Relaxed structures from a DFT study of Mn on Mo's site in free-standing monolayer 2H-MoTe2

They can include metastable forms and reference structures, such as a clean host or a free molecule. Learned potentials proposed many of the starting structures, and made any amorphous part.

A slab (MnMo35Te72, charge -2, net moment 5 μB), relaxed in HSE06:
108
Lattice="21.0747 0 0 -10.5374 18.2512 0 0 0 20" pbc="T T F"
Te -1.746 5.157 8.129
Te 5.176 17.187 8.138
Te 3.517 2.028 8.238
Te 7.036 2.023 8.217
Te 10.543 2.028 8.211
Te 14.058 2.013 8.216
Te 1.753 5.131 8.175
Te 5.263 5.08 8.223
Te 8.784 5.074 8.219
Te 12.307 5.068 8.225
Te 15.827 5.067 8.22
Te -3.514 8.124 8.22
Te 0.003 8.137 8.221
Te 3.514 8.128 8.208
Te 7.028 8.12 8.213
Te 10.541 8.122 8.22
Te 14.053 8.115 8.21
Te -5.257 11.148 8.212
Te 5.249 11.144 8.206
Te -1.753 11.156 8.204
Te 1.745 11.156 8.205
Te 8.774 11.171 8.223
Te 12.301 11.167 8.22
Te -6.97 14.171 8.182
Te -3.49 14.182 8.216
Te -0.006 14.184 8.205
Te 3.482 14.175 8.217
Te 6.962 14.166 8.185
Te -8.669 17.196 8.172
Te -5.208 17.21 8.182
Te -1.743 17.229 8.208
Te 1.733 17.226 8.214
Te 17.611 1.99 8.296
Te 0.006 2.055 8.285
Te 10.533 14.232 8.251
Te 8.697 17.21 8.252
Mo 10.529 0.001 10
Mo 5.292 3.048 9.998
Mo 8.794 3.041 10
Mo 12.299 3.027 10
Mo 15.788 3.049 10.001
Mo 1.805 3.188 9.998
Mo -1.742 3.28 10
Mo -3.477 6.095 10.001
Mo -0.013 6.107 10
Mo 3.493 6.118 9.999
Mo 7.027 6.097 9.999
Mo 10.543 6.089 10
Mo 14.07 6.096 10.001
Mo -1.758 9.148 10
Mo 1.765 9.145 10
Mo 5.265 9.127 10
Mo 8.777 9.134 10
Mo 12.306 9.13 10.001
Mo 15.801 9.129 10.001
Mo 3.491 12.148 9.999
Mo -6.993 12.166 10.001
Mo -3.497 12.155 10
Mo -0.007 12.165 10
Mo 6.977 12.156 9.999
Mo 10.543 12.167 10.001
Mo -8.662 15.147 10.001
Mo 8.66 15.124 10.003
Mo -5.236 15.196 10
Mo -1.739 15.202 10
Mo 1.729 15.194 9.999
Mo 5.219 15.204 10
Mo 6.812 18.115 10.002
Mn -10.295 18.234 9.997
Mo -6.891 18.208 9.997
Mo -3.484 18.231 10
Mo 3.489 18.22 9.999
Te 0.007 2.05 11.713
Te 17.614 1.989 11.706
Te 3.517 2.027 11.757
Te 7.035 2.024 11.781
Te 10.543 2.028 11.788
Te 14.058 2.012 11.785
Te 1.753 5.128 11.823
Te 5.263 5.079 11.775
Te 8.784 5.074 11.781
Te 12.307 5.068 11.776
Te 15.827 5.067 11.782
Te -3.513 8.124 11.781
Te 0.004 8.136 11.778
Te 3.514 8.127 11.791
Te 7.027 8.12 11.786
Te 10.541 8.122 11.781
Te 14.053 8.115 11.792
Te -5.256 11.148 11.79
Te 5.249 11.144 11.793
Te -1.753 11.156 11.797
Te 1.745 11.156 11.794
Te 8.773 11.172 11.778
Te 12.301 11.167 11.782
Te -6.969 14.171 11.819
Te -3.49 14.183 11.785
Te -0.005 14.184 11.795
Te 3.482 14.175 11.782
Te 6.96 14.165 11.817
Te 10.534 14.233 11.752
Te -8.676 17.201 11.822
Te -5.211 17.212 11.816
Te -1.743 17.229 11.791
Te 1.734 17.226 11.785
Te 8.676 17.198 11.775
Te -1.744 5.156 11.871
Te 5.173 17.187 11.862

A slab (MnMo35Te72, charge -2, net moment 1 μB), relaxed in HSE06:
108
Lattice="21.0747 0 0 -10.5374 18.2512 0 0 0 20" pbc="T T F"
Te -6.927 14.156 8.132
Te 6.928 14.156 8.132
Te 3.517 2.025 8.24
Te 7.029 2.015 8.223
Te 10.538 2.029 8.212
Te 14.046 2.015 8.223
Te 17.558 2.025 8.24
Te -1.751 5.132 8.157
Te 1.752 5.132 8.157
Te 5.258 5.082 8.226
Te 8.778 5.072 8.219
Te 12.298 5.072 8.219
Te 15.818 5.082 8.226
Te -3.511 8.128 8.207
Te 0 8.127 8.229
Te 3.512 8.127 8.207
Te 7.025 8.118 8.207
Te 10.538 8.128 8.227
Te 14.051 8.118 8.207
Te -5.251 11.143 8.219
Te 5.252 11.143 8.219
Te -1.746 11.152 8.202
Te 1.747 11.152 8.202
Te 8.771 11.176 8.218
Te 12.304 11.176 8.218
Te -3.476 14.179 8.218
Te 0 14.181 8.205
Te 3.476 14.179 8.217
Te -5.198 17.192 8.165
Te -1.736 17.228 8.209
Te 1.736 17.228 8.209
Te 5.199 17.191 8.165
Te 0 2.031 8.325
Te 10.538 14.252 8.287
Te -8.714 17.215 8.283
Te 8.714 17.214 8.282
Mo 10.538 0.001 10
Mo 8.788 3.038 10
Mo 12.288 3.038 10
Mo 5.287 3.051 10
Mo 15.788 3.051 10
Mo -1.816 3.216 10
Mo 1.816 3.217 10
Mo -3.48 6.12 10
Mo 0 6.087 10
Mo 3.481 6.12 10
Mo 7.025 6.102 10
Mo 10.538 6.087 10
Mo 14.051 6.102 10
Mo -1.766 9.147 10
Mo 1.767 9.147 10
Mo 5.268 9.117 10
Mo 8.762 9.142 10
Mo 12.314 9.142 10
Mo 15.808 9.117 10
Mo -6.989 12.184 10
Mo -3.484 12.152 10
Mo 0 12.159 10
Mo 3.485 12.152 10
Mo 6.99 12.184 10
Mo 10.538 12.151 10
Mo -8.555 15.086 10
Mo 8.556 15.086 10
Mo -5.231 15.183 10
Mo -1.727 15.203 10
Mo 1.729 15.203 10
Mo 5.232 15.182 10
Mo -6.835 18.21 10
Mo -3.486 18.213 10
Mo 3.487 18.213 10
Mo 6.836 18.209 10
Mn 10.536 18.163 10
Te 0 2.031 11.675
Te 10.538 14.252 11.713
Te -8.714 17.215 11.716
Te 8.714 17.214 11.718
Te 3.517 2.025 11.76
Te 7.029 2.016 11.777
Te 10.538 2.029 11.788
Te 14.047 2.015 11.777
Te 17.558 2.025 11.759
Te -1.751 5.132 11.842
Te 1.752 5.132 11.842
Te 5.258 5.082 11.773
Te 8.778 5.072 11.781
Te 12.298 5.072 11.781
Te 15.818 5.082 11.773
Te -3.511 8.127 11.793
Te 0 8.127 11.771
Te 3.512 8.127 11.793
Te 7.025 8.118 11.792
Te 10.538 8.128 11.772
Te 14.051 8.118 11.792
Te -5.251 11.143 11.781
Te 5.252 11.143 11.781
Te -1.746 11.152 11.798
Te 1.747 11.152 11.798
Te 8.771 11.176 11.782
Te 12.304 11.176 11.781
Te -3.476 14.179 11.783
Te 0 14.181 11.795
Te 3.476 14.179 11.783
Te -5.198 17.192 11.835
Te -1.736 17.228 11.791
Te 1.737 17.228 11.791
Te 5.199 17.192 11.834
Te -6.927 14.156 11.868
Te 6.928 14.156 11.867

A slab (MnMo35Te72, charge +1), relaxed in HSE06:
108
Lattice="21.0747 0 0 -10.5374 18.2512 0 0 0 20" pbc="T T F"
Te 3.523 2.032 8.193
Te 7.027 2.027 8.212
Te 10.538 2.028 8.21
Te 14.049 2.027 8.213
Te 17.552 2.031 8.191
Te -1.754 5.057 8.207
Te 1.755 5.057 8.205
Te 5.271 5.068 8.214
Te 8.782 5.068 8.211
Te 12.293 5.068 8.21
Te 15.805 5.068 8.214
Te -3.513 8.106 8.212
Te 0.001 8.102 8.218
Te 3.515 8.105 8.214
Te 7.027 8.109 8.209
Te 10.538 8.109 8.211
Te 14.049 8.109 8.21
Te 8.782 11.149 8.213
Te 12.294 11.15 8.213
Te -5.273 11.152 8.214
Te -1.757 11.151 8.213
Te 1.759 11.151 8.212
Te 5.274 11.153 8.214
Te -7.033 14.2 8.207
Te -3.519 14.198 8.216
Te 0.001 14.195 8.213
Te 3.52 14.198 8.217
Te 7.034 14.201 8.206
Te 10.537 14.181 8.193
Te -5.278 17.24 8.207
Te -1.759 17.239 8.214
Te 1.76 17.239 8.213
Te 5.28 17.24 8.208
Te 0 1.946 8.29
Te -8.85 17.275 8.289
Te 8.852 17.276 8.288
Mo 3.513 0.023 10
Mo 7.014 0 10
Mo 10.539 0.003 10
Mo 14.061 -0.001 10
Mo 17.564 0.025 10
Mo 1.779 3.031 10
Mo 5.266 3.036 10
Mo 8.782 3.04 10
Mo 12.293 3.042 10
Mo 15.812 3.035 10
Mo 19.293 3.027 10
Mo -3.506 6.073 10
Mo 0.002 6.06 10
Mo 3.507 6.071 10
Mo 7.027 6.084 10
Mo 10.538 6.081 10
Mo 14.048 6.082 10
Mo -1.759 9.12 10
Mo 1.76 9.121 10
Mo 5.275 9.12 10
Mo 8.781 9.122 10
Mo 12.294 9.123 10
Mo 15.803 9.12 10
Mo -7.031 12.175 10
Mo -3.516 12.166 10
Mo 0.001 12.165 10
Mo 3.517 12.166 10
Mo 7.033 12.176 10
Mo 10.538 12.17 10
Mo -5.285 15.218 10
Mo -1.758 15.211 10
Mo 1.76 15.212 10
Mo 5.287 15.217 10
Mo 8.804 15.195 10
Mo 12.272 15.193 10
Mn -10.536 18.249 10
Te 0 1.946 11.71
Te -8.85 17.275 11.711
Te 8.852 17.276 11.712
Te 3.523 2.032 11.807
Te 7.027 2.027 11.788
Te 10.538 2.028 11.79
Te 14.049 2.027 11.788
Te 17.552 2.031 11.809
Te -1.754 5.057 11.793
Te 1.755 5.057 11.795
Te 5.271 5.068 11.787
Te 8.782 5.068 11.789
Te 12.293 5.068 11.79
Te 15.805 5.068 11.786
Te -3.513 8.106 11.788
Te 0.001 8.102 11.783
Te 3.515 8.105 11.787
Te 7.027 8.109 11.792
Te 10.538 8.109 11.789
Te 14.049 8.109 11.791
Te 8.782 11.149 11.788
Te 12.294 11.15 11.788
Te -5.273 11.152 11.786
Te -1.757 11.151 11.787
Te 1.759 11.151 11.788
Te 5.274 11.153 11.786
Te -7.033 14.2 11.793
Te -3.519 14.198 11.784
Te 0.001 14.195 11.787
Te 3.52 14.198 11.784
Te 7.035 14.201 11.794
Te 10.537 14.181 11.807
Te -5.278 17.24 11.793
Te -1.759 17.239 11.787
Te 1.76 17.239 11.787
Te 5.28 17.24 11.792

A slab (MnMo35Te72, net moment 1 μB), relaxed in HSE06:
108
Lattice="21.0747 0 0 -10.5374 18.2512 0 0 0 20" pbc="T T F"
Te 3.508 2.025 8.22
Te 7.026 2.024 8.214
Te 10.534 2.029 8.208
Te 14.039 2.023 8.221
Te 17.532 2.045 8.216
Te -1.765 5.126 8.17
Te 1.747 5.096 8.183
Te 5.263 5.07 8.218
Te 8.779 5.069 8.215
Te 12.293 5.071 8.214
Te 15.806 5.089 8.22
Te -3.516 8.131 8.206
Te 0 8.121 8.224
Te 3.514 8.113 8.214
Te 7.026 8.109 8.207
Te 10.537 8.113 8.216
Te 14.048 8.116 8.209
Te -5.258 11.147 8.211
Te 5.267 11.148 8.215
Te -1.749 11.157 8.208
Te 1.756 11.155 8.205
Te 8.778 11.154 8.217
Te 12.301 11.152 8.213
Te -6.975 14.163 8.179
Te -3.495 14.188 8.217
Te 0.003 14.192 8.208
Te 3.507 14.193 8.224
Te 6.995 14.181 8.175
Te 10.54 14.197 8.232
Te -8.714 17.189 8.242
Te -5.226 17.213 8.186
Te -1.746 17.235 8.211
Te 1.745 17.235 8.208
Te 5.231 17.219 8.174
Te -0.035 2.027 8.301
Te 8.757 17.243 8.279
Mo 10.536 0.004 10
Mo 17.423 0.007 10
Mo 5.271 3.038 10
Mo 8.779 3.037 10
Mo 12.28 3.041 10
Mo 1.785 3.121 10
Mo 15.785 3.06 10
Mo 19.237 3.176 10
Mo -3.498 6.121 10
Mo 0 6.078 10
Mo 3.494 6.084 10
Mo 7.021 6.089 10
Mo 10.535 6.084 10
Mo 14.044 6.098 10
Mo -5.271 9.128 10
Mo -1.765 9.14 10
Mo 1.764 9.138 10
Mo 5.276 9.118 10
Mo 8.772 9.124 10
Mo 12.299 9.129 10
Mo -7.006 12.166 10
Mo -3.502 12.161 10
Mo 0.005 12.167 10
Mo 3.506 12.156 10
Mo 7.016 12.181 10
Mo 10.544 12.156 10
Mo -8.687 15.129 10
Mo 8.707 15.135 10
Mo -5.259 15.2 10
Mo -1.744 15.208 10
Mo 1.743 15.213 10
Mo 5.28 15.209 10
Mn -10.464 18.163 10
Mo -6.924 18.231 10
Mo -3.504 18.239 10
Mo 3.502 18.224 10
Te -0.035 2.027 11.699
Te 8.757 17.243 11.721
Te 3.508 2.026 11.781
Te 7.027 2.024 11.787
Te 10.534 2.029 11.792
Te 14.039 2.023 11.779
Te 17.532 2.045 11.784
Te -1.765 5.126 11.83
Te 1.747 5.096 11.817
Te 5.263 5.071 11.782
Te 8.779 5.069 11.785
Te 12.293 5.071 11.786
Te 15.806 5.089 11.78
Te -3.516 8.131 11.794
Te 0.001 8.121 11.776
Te 3.514 8.114 11.786
Te 7.026 8.109 11.793
Te 10.536 8.113 11.784
Te 14.048 8.116 11.792
Te -5.258 11.147 11.789
Te 5.267 11.148 11.784
Te -1.748 11.157 11.793
Te 1.756 11.155 11.795
Te 8.778 11.154 11.783
Te 12.301 11.152 11.787
Te -6.975 14.163 11.822
Te -3.495 14.188 11.784
Te 0.003 14.192 11.792
Te 3.508 14.192 11.776
Te 6.994 14.181 11.824
Te 10.54 14.197 11.768
Te -8.715 17.189 11.759
Te -5.226 17.213 11.814
Te -1.746 17.235 11.789
Te 1.745 17.235 11.791
Te 5.23 17.218 11.826

A slab (MnMo35Te72, charge -1, net moment 2 μB), relaxed in HSE06:
108
Lattice="21.0747 0 0 -10.5374 18.2512 0 0 0 20" pbc="T T F"
Te 3.517 2.03 8.236
Te 7.027 2.02 8.218
Te 10.538 2.029 8.209
Te 14.048 2.02 8.218
Te 17.558 2.03 8.235
Te -1.749 5.128 8.159
Te 1.75 5.128 8.158
Te 5.257 5.082 8.224
Te 8.777 5.068 8.218
Te 12.298 5.069 8.218
Te 15.819 5.082 8.224
Te -3.513 8.13 8.209
Te 0 8.129 8.229
Te 3.514 8.13 8.21
Te 7.025 8.114 8.208
Te 10.538 8.114 8.219
Te 14.05 8.114 8.208
Te -5.259 11.149 8.214
Te 5.26 11.149 8.214
Te -1.75 11.161 8.204
Te 1.751 11.161 8.204
Te 8.776 11.157 8.216
Te 12.3 11.157 8.216
Te -6.977 14.171 8.177
Te -3.496 14.188 8.219
Te 0 14.192 8.208
Te 3.497 14.188 8.22
Te 6.978 14.171 8.177
Te 10.537 14.208 8.243
Te -5.216 17.206 8.168
Te -1.744 17.234 8.211
Te 1.744 17.234 8.211
Te 5.217 17.206 8.169
Te 0 1.997 8.342
Te -8.722 17.209 8.252
Te 8.723 17.209 8.253
Mo 10.538 0.004 10
Mo 8.787 3.034 10
Mo 12.289 3.035 10
Mo 5.287 3.051 10
Mo 15.789 3.051 10
Mo -1.809 3.204 10
Mo 1.809 3.204 10
Mo -3.481 6.115 10
Mo 0 6.085 10
Mo 3.482 6.115 10
Mo 7.023 6.098 10
Mo 10.538 6.082 10
Mo 14.053 6.098 10
Mo 5.274 9.126 10
Mo 8.772 9.129 10
Mo 12.303 9.129 10
Mo 15.802 9.126 10
Mo -1.767 9.151 10
Mo 1.768 9.151 10
Mo -7.006 12.173 10
Mo -3.498 12.158 10
Mo 0 12.169 10
Mo 3.499 12.158 10
Mo 7.007 12.173 10
Mo 10.538 12.157 10
Mo -8.681 15.135 10
Mo 8.681 15.135 10
Mo -5.258 15.2 10
Mo -1.74 15.208 10
Mo 1.741 15.209 10
Mo 5.259 15.199 10
Mn 10.539 18.06 10
Mo -6.874 18.215 10
Mo -3.502 18.225 10
Mo 3.503 18.224 10
Mo 6.875 18.216 10
Te 0 1.996 11.658
Te -8.722 17.209 11.747
Te 8.724 17.208 11.746
Te 3.517 2.03 11.764
Te 7.028 2.02 11.782
Te 10.538 2.029 11.79
Te 14.048 2.02 11.781
Te 17.558 2.03 11.765
Te -1.749 5.128 11.841
Te 1.75 5.128 11.842
Te 5.257 5.082 11.775
Te 8.777 5.068 11.782
Te 12.298 5.069 11.782
Te 15.819 5.082 11.775
Te -3.513 8.13 11.79
Te 0 8.129 11.771
Te 3.514 8.13 11.79
Te 7.025 8.114 11.792
Te 10.538 8.114 11.78
Te 14.05 8.114 11.792
Te -5.259 11.149 11.785
Te 5.26 11.149 11.785
Te -1.75 11.161 11.796
Te 1.751 11.161 11.796
Te 8.776 11.157 11.783
Te 12.3 11.157 11.783
Te -6.978 14.171 11.822
Te -3.496 14.188 11.78
Te 0.001 14.192 11.792
Te 3.497 14.188 11.78
Te 6.978 14.171 11.822
Te 10.537 14.208 11.756
Te -5.216 17.206 11.832
Te -1.744 17.234 11.788
Te 1.744 17.234 11.789
Te 5.217 17.206 11.831

A slab (MnMo35Te72, charge -2, net moment 3 μB), relaxed in HSE06:
108
Lattice="21.0747 0 0 -10.5374 18.2512 0 0 0 20" pbc="T T F"
Te 3.511 2.025 8.241
Te 7.026 2.013 8.223
Te 10.54 2.022 8.211
Te 14.054 2.009 8.223
Te 17.577 2.016 8.246
Te -1.749 5.142 8.154
Te 1.751 5.139 8.157
Te 5.255 5.077 8.225
Te 8.777 5.064 8.22
Te 12.302 5.062 8.221
Te 15.824 5.072 8.226
Te -3.514 8.13 8.21
Te -0.002 8.133 8.227
Te 3.511 8.129 8.209
Te 7.022 8.11 8.211
Te 10.538 8.112 8.221
Te 14.053 8.109 8.21
Te -5.256 11.145 8.211
Te 5.249 11.14 8.21
Te -1.752 11.157 8.204
Te 1.745 11.156 8.204
Te 8.767 11.155 8.223
Te 12.304 11.155 8.223
Te -6.97 14.166 8.169
Te -3.495 14.182 8.221
Te -0.003 14.185 8.205
Te 3.488 14.179 8.222
Te 6.96 14.155 8.167
Te 10.539 14.192 8.239
Te -5.214 17.199 8.166
Te -1.742 17.226 8.211
Te 1.74 17.224 8.21
Te 5.211 17.193 8.166
Te 0.004 2.061 8.315
Te -8.735 17.214 8.275
Te 8.743 17.199 8.295
Mo 5.283 3.047 10
Mo 8.789 3.03 10
Mo 12.292 3.028 10
Mo 15.799 3.042 10
Mo -1.807 3.232 10
Mo 1.819 3.225 10
Mo -3.481 6.119 10
Mo 0 6.096 10
Mo 3.483 6.12 10
Mo 7.021 6.091 10
Mo 10.539 6.078 10
Mo 14.058 6.091 10
Mo 1.763 9.149 10
Mo 5.265 9.122 10
Mo 8.77 9.121 10
Mo 12.306 9.12 10
Mo 15.804 9.125 10
Mo -1.767 9.15 10
Mo 3.491 12.147 10
Mo 10.537 12.147 10
Mo -6.989 12.17 10
Mo -3.498 12.151 10
Mo -0.003 12.165 10
Mo 6.98 12.161 10
Mo -8.668 15.094 10
Mo 8.662 15.068 10
Mo -5.252 15.198 10
Mo -1.737 15.201 10
Mo 1.731 15.2 10
Mo 5.245 15.193 10
Mo -6.862 18.207 10
Mo -3.496 18.213 10
Mo 0 18.246 10
Mo 3.495 18.208 10
Mo 6.863 18.192 10
Mn 10.564 18.201 10
Te 0.004 2.061 11.685
Te -8.736 17.214 11.725
Te 8.743 17.199 11.705
Te 3.511 2.024 11.759
Te 7.026 2.013 11.777
Te 10.54 2.022 11.789
Te 14.054 2.009 11.777
Te 17.577 2.016 11.754
Te -1.749 5.142 11.846
Te 1.751 5.139 11.843
Te 5.255 5.077 11.775
Te 8.777 5.064 11.78
Te 12.302 5.062 11.78
Te 15.824 5.072 11.774
Te -3.514 8.13 11.79
Te -0.002 8.133 11.773
Te 3.51 8.129 11.791
Te 7.022 8.11 11.789
Te 10.538 8.112 11.78
Te 14.053 8.108 11.79
Te -5.256 11.144 11.789
Te 5.249 11.139 11.791
Te -1.752 11.157 11.796
Te 1.745 11.156 11.797
Te 8.767 11.155 11.778
Te 12.304 11.155 11.778
Te -6.97 14.166 11.831
Te -3.495 14.182 11.779
Te -0.003 14.185 11.795
Te 3.488 14.179 11.779
Te 6.96 14.155 11.834
Te 10.539 14.193 11.761
Te -5.214 17.199 11.834
Te -1.742 17.226 11.79
Te 1.74 17.224 11.79
Te 5.212 17.193 11.834

A slab (MnMo35Te72, charge +1), relaxed in rev-vdW-DF2:
108
Lattice="21.2289 0 0 -10.6145 18.3848 0 0 0 20" pbc="T T F"
Te 7.08 2.043 8.192
Te 10.614 2.044 8.185
Te 14.148 2.044 8.19
Te 3.554 2.051 8.17
Te 17.675 2.052 8.168
Te -1.768 5.1 8.178
Te 1.768 5.1 8.179
Te 5.31 5.109 8.192
Te 8.846 5.107 8.19
Te 12.383 5.107 8.189
Te 15.919 5.11 8.191
Te -3.541 8.167 8.191
Te 0 8.162 8.198
Te 3.541 8.167 8.191
Te 7.078 8.169 8.185
Te 10.615 8.169 8.189
Te 14.151 8.17 8.185
Te -5.312 11.235 8.192
Te -1.77 11.234 8.19
Te 1.771 11.234 8.189
Te 5.312 11.234 8.19
Te 8.845 11.23 8.191
Te 12.385 11.231 8.191
Te -7.081 14.304 8.18
Te -3.546 14.303 8.198
Te 0 14.3 8.19
Te 3.546 14.303 8.197
Te 7.082 14.304 8.177
Te 10.615 14.281 8.168
Te -5.314 17.365 8.18
Te -1.772 17.367 8.192
Te 1.771 17.367 8.19
Te 5.314 17.365 8.177
Te 0 1.98 8.27
Te -8.899 17.395 8.268
Te 8.899 17.395 8.267
Mo 3.559 0.029 10.001
Mo 10.614 0.007 10.001
Mo 17.669 0.029 9.998
Mo 1.806 3.068 10.001
Mo 5.307 3.063 10.002
Mo 8.849 3.063 10.001
Mo 12.38 3.064 10
Mo 15.923 3.063 9.999
Mo 19.422 3.068 10
Mo -3.53 6.119 10
Mo 0 6.101 10.001
Mo 3.53 6.119 10.001
Mo 7.078 6.131 10.001
Mo 10.614 6.128 10.001
Mo 14.151 6.131 10
Mo -1.774 9.19 10.001
Mo 1.774 9.19 10.001
Mo 5.315 9.188 10
Mo 8.844 9.189 10
Mo 12.386 9.189 10.001
Mo 15.915 9.188 10.001
Mo -7.08 12.268 10.001
Mo -3.542 12.254 10.001
Mo 0.001 12.256 10.001
Mo 3.543 12.253 10
Mo 7.081 12.268 9.999
Mo 10.615 12.257 10
Mo -5.33 15.333 10.001
Mo -1.769 15.325 10.001
Mo 1.769 15.326 10
Mo 5.331 15.334 9.998
Mo 8.861 15.288 9.999
Mo 12.368 15.289 10
Mn -10.614 18.383 9.999
Mo -3.55 18.382 10.002
Mo 3.55 18.382 9.999
Te 0 1.98 11.729
Te -8.899 17.395 11.732
Te 8.899 17.395 11.73
Te 7.08 2.043 11.811
Te 10.614 2.044 11.816
Te 14.149 2.043 11.808
Te 3.553 2.051 11.832
Te 17.675 2.051 11.83
Te -1.768 5.099 11.822
Te 1.767 5.1 11.823
Te 5.31 5.11 11.81
Te 8.846 5.107 11.812
Te 12.383 5.107 11.812
Te 15.919 5.109 11.809
Te -3.541 8.167 11.81
Te 0 8.162 11.803
Te 3.541 8.167 11.81
Te 7.078 8.169 11.816
Te 10.615 8.17 11.812
Te 14.151 8.17 11.816
Te -5.312 11.235 11.811
Te -1.77 11.234 11.812
Te 1.771 11.234 11.811
Te 5.313 11.235 11.809
Te 8.844 11.231 11.809
Te 12.385 11.231 11.81
Te -7.082 14.304 11.822
Te -3.546 14.303 11.805
Te 0.001 14.301 11.812
Te 3.547 14.304 11.802
Te 7.083 14.304 11.82
Te 10.614 14.282 11.83
Te -5.314 17.365 11.823
Te -1.771 17.367 11.81
Te 1.772 17.367 11.809
Te 5.315 17.365 11.821

A slab (MnMo35Te72, net moment 1 μB), relaxed in rev-vdW-DF2:
108
Lattice="21.2289 0 0 -10.6145 18.3848 0 0 0 20" pbc="T T F"
Te 7.076 2.039 8.195
Te 10.613 2.041 8.185
Te 14.151 2.038 8.193
Te 17.678 2.05 8.17
Te 3.55 2.051 8.172
Te -1.766 5.106 8.174
Te 1.766 5.106 8.176
Te 5.304 5.11 8.197
Te 8.843 5.106 8.189
Te 12.383 5.105 8.187
Te 15.924 5.109 8.193
Te -3.538 8.171 8.186
Te 0.001 8.165 8.2
Te 3.538 8.171 8.191
Te 7.074 8.171 8.188
Te 10.612 8.171 8.188
Te 14.152 8.171 8.183
Te -5.308 11.235 8.186
Te -1.768 11.236 8.186
Te 1.769 11.236 8.188
Te 5.307 11.235 8.191
Te 8.84 11.235 8.195
Te 12.386 11.235 8.193
Te -7.078 14.303 8.172
Te -3.544 14.302 8.197
Te 0.001 14.299 8.186
Te 3.544 14.302 8.2
Te 7.076 14.303 8.175
Te 10.613 14.283 8.171
Te -5.312 17.362 8.173
Te -1.77 17.363 8.188
Te 1.77 17.363 8.188
Te 5.312 17.361 8.175
Te 0 1.983 8.278
Te -8.9 17.393 8.276
Te 8.901 17.394 8.279
Mn 0.003 0.003 10.002
Mo 3.585 0.034 10
Mo 10.614 0.001 9.997
Mo 17.643 0.035 10.001
Mo 1.823 3.09 10.002
Mo 5.304 3.062 10.001
Mo 8.848 3.062 9.998
Mo 12.379 3.062 9.997
Mo 15.924 3.061 9.998
Mo 19.404 3.09 10
Mo -3.524 6.129 9.997
Mo -0.001 6.106 10.001
Mo 3.523 6.13 10.002
Mo 7.077 6.131 10
Mo 10.614 6.127 9.997
Mo 14.15 6.131 9.996
Mo -1.775 9.195 9.998
Mo 1.774 9.196 10.001
Mo 5.309 9.191 10.001
Mo 8.842 9.189 9.999
Mo 12.385 9.188 9.996
Mo 15.919 9.191 9.995
Mo -7.069 12.269 9.997
Mo -3.539 12.251 9.996
Mo 0 12.257 9.998
Mo 3.538 12.251 10.001
Mo 7.068 12.269 10.001
Mo 10.613 12.259 9.999
Mo -5.328 15.331 9.997
Mo -1.765 15.323 9.997
Mo 1.764 15.324 9.999
Mo 5.328 15.332 10.001
Mo 8.85 15.261 10.002
Mo 12.377 15.26 9.999
Mo -3.546 18.371 9.998
Mo 3.545 18.371 9.999
Te -0.001 1.984 11.726
Te -8.899 17.392 11.725
Te 8.899 17.394 11.724
Te 3.551 2.05 11.83
Te 7.078 2.038 11.803
Te 10.614 2.041 11.809
Te 14.15 2.039 11.802
Te 17.676 2.051 11.829
Te -1.768 5.107 11.825
Te 1.765 5.107 11.827
Te 5.305 5.11 11.805
Te 8.845 5.105 11.808
Te 12.384 5.106 11.806
Te 15.922 5.11 11.801
Te -3.54 8.171 11.807
Te -0.001 8.166 11.799
Te 3.538 8.172 11.812
Te 7.076 8.171 11.812
Te 10.615 8.17 11.807
Te 14.153 8.17 11.808
Te -5.308 11.234 11.806
Te -1.77 11.236 11.809
Te 1.767 11.237 11.811
Te 5.307 11.236 11.811
Te 8.841 11.234 11.804
Te 12.388 11.234 11.801
Te -7.076 14.301 11.823
Te -3.544 14.301 11.797
Te -0.001 14.299 11.81
Te 3.543 14.303 11.8
Te 7.076 14.302 11.827
Te 10.614 14.282 11.829
Te -5.311 17.36 11.824
Te -1.77 17.363 11.808
Te 1.769 17.364 11.808
Te 5.31 17.362 11.826
